Relaxed surfaces of BaSc31Se32 (P4/mmm)

Miller indices refer to the conventional cell with roughly a = 7.7 Å, c = 21.8 Å. A slab's termination, or an adsorbate's site, needn't be the most stable one. Unless it was free, the lattice is the bulk crystal's, which may come from another functional.

A (001) slab with Ba2Sc26Se28 beyond the crystal's formula (Ba3Sc57Se60), relaxed in r2SCAN:
120
Lattice="7.7766 0 0 0 7.7766 0 0 0 59.8079" pbc="T T F"
Ba 1.957 1.957 9.469
Se 3.986 3.986 10.536
Se 7.7 3.983 10.536
Se 3.983 7.7 10.536
Se 7.7 7.7 10.521
Sc 5.844 1.95 10.963
Sc 1.95 5.844 10.963
Sc 5.845 5.845 11.036
Sc 3.932 3.932 13.329
Sc 7.754 3.933 13.332
Sc 3.933 7.754 13.332
Sc 7.751 7.751 13.314
Se 1.954 1.954 13.354
Se 5.843 1.954 13.527
Se 1.954 5.843 13.527
Se 5.842 5.842 13.596
Se 0.015 0.015 16.141
Sc 1.958 1.958 16.149
Se 3.891 3.891 16.149
Se 3.891 0.014 16.154
Sc 5.837 1.957 16.194
Se 0.014 3.891 16.154
Sc 1.957 5.837 16.194
Sc 5.837 5.837 16.228
Sc 0.02 0.02 18.906
Sc 3.882 0.022 18.921
Se 1.953 1.953 18.874
Se 5.837 1.954 18.895
Sc 0.022 3.882 18.921
Sc 3.881 3.881 18.908
Se 1.954 5.837 18.895
Se 5.837 5.837 18.922
Se 0.006 0.006 21.578
Sc 1.933 1.933 21.578
Sc 5.856 1.931 21.608
Sc 1.931 5.856 21.608
Sc 5.856 5.856 21.634
Se 3.893 0.006 21.662
Se 0.006 3.893 21.662
Se 3.893 3.893 21.651
Sc 7.771 7.771 24.23
Se 1.95 1.95 24.342
Se 5.834 1.95 24.359
Sc 3.899 3.899 24.413
Sc 7.773 3.899 24.424
Se 1.95 5.834 24.359
Se 5.833 5.833 24.359
Sc 3.899 7.773 24.424
Se 0.004 0.004 26.886
Sc 1.986 1.986 27.088
Sc 5.793 1.988 27.104
Se 3.889 3.889 27.132
Sc 1.988 5.793 27.104
Sc 5.794 5.794 27.083
Se 3.89 0.003 27.153
Se 0.003 3.89 27.153
Ba 0 0 29.904
Sc 3.888 0 29.904
Se 2.067 2.067 29.905
Se 5.71 2.066 29.904
Sc 0 3.888 29.904
Sc 3.888 3.888 29.904
Se 2.066 5.71 29.904
Se 5.71 5.71 29.903
Sc 1.982 1.982 32.725
Sc 5.789 1.983 32.704
Se 3.887 3.887 32.676
Se 7.774 3.886 32.655
Sc 1.983 5.789 32.704
Sc 5.791 5.791 32.72
Se 3.886 7.774 32.655
Se 7.773 7.773 32.921
Sc 3.877 0.004 35.384
Se 1.944 1.944 35.449
Se 5.827 1.943 35.449
Sc 0.004 3.877 35.384
Sc 3.878 3.878 35.395
Se 1.943 5.827 35.449
Se 5.827 5.827 35.466
Sc 0.006 0.006 35.578
Se 7.771 3.884 38.146
Se 3.884 7.771 38.146
Sc 1.921 1.921 38.174
Sc 5.846 1.92 38.2
Se 3.883 3.883 38.157
Sc 1.92 5.846 38.2
Sc 5.844 5.844 38.23
Se 7.771 7.771 38.23
Se 1.94 1.94 40.886
Se 5.823 1.939 40.913
Sc 3.896 3.896 40.9
Sc 7.755 3.895 40.887
Se 1.939 5.823 40.913
Se 5.824 5.824 40.934
Sc 3.895 7.755 40.887
Sc 7.756 7.756 40.902
Sc 1.94 1.94 43.58
Sc 5.82 1.94 43.614
Sc 1.94 5.82 43.614
Se 3.885 3.885 43.659
Se 7.762 3.885 43.654
Sc 5.818 5.818 43.659
Se 3.885 7.762 43.654
Se 7.762 7.762 43.667
Se 1.935 1.935 46.212
Se 5.822 1.933 46.281
Se 1.933 5.822 46.281
Sc 0.026 0.026 46.494
Sc 3.844 0.023 46.476
Sc 0.023 3.844 46.476
Sc 3.845 3.845 46.479
Se 5.823 5.823 46.453
Sc 1.932 1.932 48.772
Sc 5.827 1.933 48.845
Sc 1.933 5.827 48.845
Se 0.077 0.077 49.287
Se 3.794 0.077 49.272
Se 0.077 3.794 49.272
Se 3.79 3.79 49.272
Ba 5.82 5.82 50.339

A (001) slab with Sc12Se12 beyond the crystal's formula (BaSc43Se44), relaxed in r2SCAN:
88
Lattice="7.7766 0 0 0 7.7766 0 0 0 43.3073" pbc="T T F"
Se 0 0 7.692
Se 3.888 0 7.683
Se 0 3.888 7.683
Se 3.888 3.888 7.66
Sc 1.951 1.951 8.144
Sc 5.826 1.951 8.144
Sc 1.951 5.826 8.144
Sc 5.826 5.826 8.144
Sc 3.888 3.888 10.448
Sc 0 0 10.482
Sc 3.888 0 10.47
Sc 0 3.888 10.47
Se 1.948 1.948 10.734
Se 5.829 1.948 10.734
Se 1.948 5.829 10.734
Se 5.829 5.829 10.734
Se 0 0 13.288
Se 3.888 0 13.373
Sc 1.936 1.936 13.412
Sc 5.841 1.936 13.412
Se 0 3.888 13.373
Se 3.888 3.888 13.359
Sc 1.936 5.841 13.412
Sc 5.841 5.841 13.412
Sc 0 0 15.994
Se 1.947 1.947 16.105
Se 5.83 1.947 16.105
Se 1.947 5.83 16.105
Se 5.83 5.83 16.105
Sc 3.888 0 16.189
Sc 0 3.888 16.189
Sc 3.888 3.888 16.165
Se 0 0 18.645
Sc 1.977 1.977 18.812
Sc 5.799 1.977 18.812
Sc 1.977 5.799 18.812
Sc 5.799 5.799 18.812
Se 3.888 0 18.914
Se 0 3.888 18.914
Se 3.888 3.888 18.89
Ba 0 0 21.654
Sc 3.888 0 21.654
Se 2.067 2.067 21.654
Se 5.709 2.067 21.654
Sc 0 3.888 21.654
Sc 3.888 3.888 21.654
Se 2.067 5.709 21.654
Se 5.709 5.709 21.654
Se 3.888 0 24.393
Se 0 3.888 24.393
Se 3.888 3.888 24.417
Sc 1.977 1.977 24.495
Sc 5.799 1.977 24.495
Sc 1.977 5.799 24.495
Sc 5.799 5.799 24.495
Se 0 0 24.663
Sc 3.888 0 27.118
Sc 0 3.888 27.118
Sc 3.888 3.888 27.142
Se 1.947 1.947 27.202
Se 5.83 1.947 27.202
Se 1.947 5.83 27.202
Se 5.83 5.83 27.202
Sc 0 0 27.313
Se 3.888 0 29.934
Sc 1.936 1.936 29.895
Sc 5.841 1.936 29.895
Se 0 3.888 29.934
Se 3.888 3.888 29.948
Sc 1.936 5.841 29.895
Sc 5.841 5.841 29.895
Se 0 0 30.019
Se 1.948 1.948 32.574
Se 5.829 1.948 32.574
Se 1.948 5.829 32.574
Se 5.829 5.829 32.574
Sc 0 0 32.826
Sc 3.888 0 32.838
Sc 0 3.888 32.838
Sc 3.888 3.888 32.86
Sc 1.951 1.951 35.163
Sc 5.826 1.951 35.163
Sc 1.951 5.826 35.163
Sc 5.826 5.826 35.163
Se 0 0 35.616
Se 3.888 0 35.625
Se 0 3.888 35.625
Se 3.888 3.888 35.648

A (001) slab with Ba2Sc30Se36 beyond the crystal's formula (Ba3Sc61Se68), relaxed in r2SCAN:
132
Lattice="7.7766 0 0 0 7.7766 0 0 0 59.8079" pbc="T T F"
Se 2.509 1.91 6.987
Ba 0.068 0.07 7.074
Se 5.643 5.786 7.92
Se 2.102 5.78 8.011
Se 5.769 2.015 8.102
Sc 3.907 0.036 8.202
Sc 3.85 3.817 8.182
Se 0.002 7.76 10.648
Sc 5.912 1.953 10.749
Se 7.773 3.901 10.727
Sc 1.876 5.815 10.713
Sc 5.878 5.812 10.663
Se 3.879 3.875 10.787
Se 3.894 7.769 10.797
Sc 0.012 0.004 13.385
Sc 0.01 3.887 13.423
Se 1.948 5.836 13.433
Se 5.833 5.839 13.427
Sc 3.881 0.023 13.498
Se 1.943 1.946 13.45
Se 5.846 1.944 13.453
Sc 3.887 3.876 13.483
Sc 5.821 1.95 16.138
Sc 1.958 5.833 16.128
Se 3.89 0.002 16.203
Se 7.776 0.001 16.16
Sc 1.96 1.949 16.189
Se 0 3.893 16.181
Se 3.888 3.891 16.195
Sc 5.814 5.83 16.164
Sc 0.013 0.016 18.909
Sc 3.874 0.015 18.924
Se 1.945 1.948 18.907
Se 5.831 1.949 18.896
Sc 0.014 3.876 18.919
Sc 3.874 3.878 18.911
Se 1.945 5.832 18.891
Se 5.831 5.832 18.901
Se 7.776 0.001 21.573
Sc 1.92 1.923 21.607
Sc 5.858 1.92 21.642
Se 3.888 3.891 21.648
Sc 1.916 5.858 21.64
Sc 5.858 5.857 21.633
Se 3.888 0 21.659
Se 7.775 3.89 21.657
Sc 7.77 7.77 24.219
Se 1.946 1.947 24.361
Se 5.83 1.947 24.372
Sc 3.893 3.894 24.399
Sc 7.771 3.895 24.41
Se 1.946 5.831 24.371
Se 5.829 5.831 24.366
Sc 3.893 7.772 24.412
Se 0.001 0.001 26.884
Sc 1.985 1.985 27.11
Sc 5.791 1.986 27.106
Se 0.001 3.889 27.149
Se 3.888 3.888 27.127
Sc 1.986 5.792 27.105
Sc 5.791 5.793 27.102
Se 3.888 0.001 27.15
Ba 0 0 29.904
Sc 3.888 0 29.904
Se 2.066 2.066 29.907
Se 5.711 2.066 29.904
Sc 0 3.888 29.904
Sc 3.888 3.888 29.904
Se 2.066 5.71 29.904
Se 5.71 5.71 29.901
Sc 1.985 1.984 32.706
Sc 5.791 1.984 32.702
Se -0.001 3.888 32.659
Se 3.889 3.889 32.681
Sc 1.985 5.791 32.702
Sc 5.792 5.792 32.698
Se 3.888 7.775 32.658
Se 7.776 7.775 32.924
Sc 3.884 0.004 35.396
Se 1.948 1.946 35.442
Se 5.83 1.946 35.437
Sc 0.006 3.882 35.398
Sc 3.884 3.883 35.409
Se 1.947 5.829 35.436
Se 5.831 5.829 35.447
Sc 0.007 0.006 35.589
Se 3.889 0 38.149
Sc 1.919 1.92 38.174
Sc 5.861 1.918 38.168
Se 0.001 3.887 38.151
Se 3.888 3.886 38.16
Sc 1.919 5.857 38.166
Sc 5.857 5.853 38.201
Se 0.001 7.776 38.235
Se 1.945 1.945 40.907
Se 5.832 1.945 40.917
Sc 3.902 3.899 40.897
Sc 7.763 3.9 40.888
Se 1.946 5.828 40.912
Se 5.832 5.828 40.901
Sc 3.902 7.762 40.884
Sc 7.763 7.761 40.899
Se 0.001 -0.001 43.648
Sc 1.962 1.947 43.643
Se 0 3.884 43.627
Se 3.889 3.886 43.613
Sc 5.817 5.827 43.619
Se 3.887 7.775 43.605
Sc 5.819 1.944 43.679
Sc 1.955 5.826 43.67
Sc 3.889 3.901 46.325
Sc 3.896 7.754 46.31
Se 1.944 1.938 46.381
Se 5.829 1.941 46.375
Sc 7.767 3.889 46.385
Se 1.931 5.833 46.355
Se 5.833 5.831 46.358
Sc 7.765 7.772 46.423
Se 3.882 0.008 49.01
Se 3.897 3.902 49.02
Sc 1.899 1.965 49.145
Sc 5.901 1.961 49.095
Se 0.004 3.876 49.081
Sc 1.864 5.824 49.058
Se 7.775 0.017 49.159
Sc 3.926 3.96 51.626
Sc 3.87 7.741 51.606
Se 2.007 5.761 51.706
Se 5.675 1.997 51.797
Se 2.134 1.991 51.888
Ba 7.709 7.707 52.734
Se 5.268 5.867 52.821
